Relaxed structures: NaTa0.25Sb0.75O3/AgNbO3 on GdScO3(001)

Each layer is strained to the substrate's lattice, and an alloy is one ordered cell. In a superlattice, the layers' middles were held while the interfaces relaxed.

A superlattice of the two layers (Ag11Na13Nb11O72Sb10Ta3), relaxed in r2SCAN:
120
Lattice="5.601 0 0 0 5.601 0 -0.013 0.3645 46.3196" pbc="T T T"
Nb 0.024 0.022 0.022
Sb 2.802 2.814 0.013
O 4.059 1.261 0.262
O 4.332 4.059 0.276
Ag 0.019 2.82 1.924
O 0.351 0.035 1.966
Ag 2.835 0.051 1.959
O 2.404 2.803 1.95
O 4.384 1.636 3.668
O 4.026 4.445 3.674
Nb 0.198 0.033 3.95
Nb 2.995 2.884 3.872
O 1.586 1.282 4.172
O 1.223 4.071 4.155
Ag 2.847 0.109 5.899
O 5.246 0.107 5.866
Ag 0.027 2.87 5.874
O 3.144 2.899 5.855
O 1.271 1.659 7.568
O 1.53 4.459 7.568
Nb 0 0.132 7.817
Nb 2.8 2.932 7.817
O 4.071 1.406 8.066
O 4.33 4.206 8.066
O 0.358 0.165 9.771
Ag 2.805 0.165 9.771
O 2.442 2.965 9.771
Ag 5.597 2.965 9.771
O 4.33 1.725 11.476
O 4.071 4.525 11.476
Nb 0 0.198 11.725
Nb 2.8 2.998 11.725
O 1.53 1.471 11.974
O 1.271 4.272 11.974
Ag 2.796 0.231 13.679
O 5.243 0.231 13.679
Ag 0.004 3.031 13.679
O 3.159 3.031 13.679
O 1.219 1.853 15.406
O 1.567 4.627 15.368
Nb 0.181 0.285 15.597
Nb 2.985 3.037 15.666
O 4.015 1.473 15.882
O 4.373 4.291 15.872
O 0.339 0.266 17.574
Ag 2.773 0.261 17.565
O 2.457 3.136 17.591
Ag 0.019 3.152 17.612
O 4.381 1.94 19.285
O 3.999 4.749 19.32
Nb 5.414 0.37 19.497
Nb 2.608 3.112 19.568
O 1.588 1.554 19.765
O 1.241 4.391 19.812
Na 2.719 0.294 21.472
O 5.237 0.381 21.465
O 3.197 3.173 21.479
Ag 5.581 3.161 21.51
O 1.328 1.839 23.118
O 1.487 4.659 23.136
Ta 5.585 0.351 23.397
Sb 2.796 3.155 23.41
O 4.112 1.686 23.699
O 4.265 4.505 23.692
Na 2.823 0.237 25.322
O 0.416 0.426 25.323
Na 5.548 3.037 25.322
O 2.308 3.25 25.319
O 4.018 1.601 26.879
O 4.368 4.396 26.889
Sb -0.005 0.366 27.222
Sb 2.796 3.166 27.227
O 1.223 1.936 27.56
O 1.573 4.733 27.568
O 5.174 0.313 29.124
Na 2.759 0.496 29.135
O 3.285 3.076 29.132
Na 0.045 3.286 29.136
O 1.298 1.857 30.763
O 1.492 4.659 30.75
Ta -0.005 0.363 31.043
Sb 2.795 3.164 31.043
O 4.099 1.669 31.337
O 4.293 4.47 31.324
O 0.418 0.412 32.962
Na 5.544 3.045 32.954
O 2.306 3.255 32.955
Na 2.832 5.833 32.952
O 4.02 1.601 34.513
O 4.363 4.398 34.53
Sb -0.007 0.364 34.863
Sb 2.793 3.164 34.863
O 1.224 1.93 35.195
O 1.567 4.727 35.212
O 5.169 0.316 36.763
Na 2.755 0.495 36.773
O 3.281 3.073 36.77
Na 0.043 3.283 36.771
O 1.293 1.86 38.404
O 1.49 4.662 38.392
Ta -0.01 0.364 38.684
Sb 2.792 3.165 38.683
O 4.092 1.668 38.976
O 4.291 4.47 38.964
O 0.408 0.415 40.605
Na 5.542 3.044 40.597
O 2.306 3.257 40.597
Na 2.827 5.832 40.596
O 4.006 1.594 42.167
O 4.368 4.391 42.181
Sb -0.01 0.367 42.509
Sb 2.788 3.167 42.507
O 1.207 1.945 42.835
O 1.574 4.74 42.851
Na 2.77 0.505 44.419
O 3.264 3.071 44.417
Na 0.027 3.313 44.416
O 5.183 5.906 44.414
O 1.271 1.873 46.037
O 1.503 4.673 46.039
